Relaxed point defects in Ni2BeGe (Fm-3m)

Each is one defect in a periodic cell, named by the atoms that it adds and removes. Nearby atoms may have rearranged, and its site needn't be the most stable one. Unless it was free, the lattice is the bulk crystal's, which may come from another functional.

One interstitial H atom (Be8Ge8HNi16), relaxed in r2SCAN with the lattice free:
33
Lattice="-5.52 -5.5459 0.0038 -5.5181 5.5476 -0.0038 -5.5191 0.0052 -5.5469" pbc="T T T"
Ge -11.047 -2.758 -5.518
Be -8.277 -2.7 -5.461
Ge -13.795 -0.065 -5.476
Be -11.01 0.004 -5.524
Ge -8.276 0.004 -5.528
Be -5.542 0.004 -5.524
Ge -11.024 2.788 -5.523
Be -8.275 2.785 -5.525
Ni -9.648 -4.169 -4.15
Ni -12.424 1.378 -4.154
Ni -12.352 -1.381 -4.139
Ni -9.648 -1.378 -4.138
Ni -6.904 -1.379 -4.139
Ni -9.646 1.393 -4.119
Ni -6.905 1.392 -4.12
Ni -9.719 4.165 -4.144
Be -11.01 -2.765 -2.755
Ge -8.277 -2.769 -2.757
Be -5.543 -2.765 -2.755
Ge -11.049 0.002 -2.758
Be -8.276 -0.01 -2.769
Ge -5.503 0 -2.759
Be -2.757 0.001 -2.758
Ge -8.275 2.829 -2.827
Ni -6.926 -4.152 -1.361
Ni -9.647 -1.36 -1.368
Ni -6.906 -1.361 -1.368
Ni -4.128 -1.394 -1.381
Ni -9.769 1.394 -1.366
Ni -6.782 1.393 -1.367
Ni -4.108 1.394 -1.365
Ni -6.904 4.154 -1.384
H -8.275 1.683 -1.069
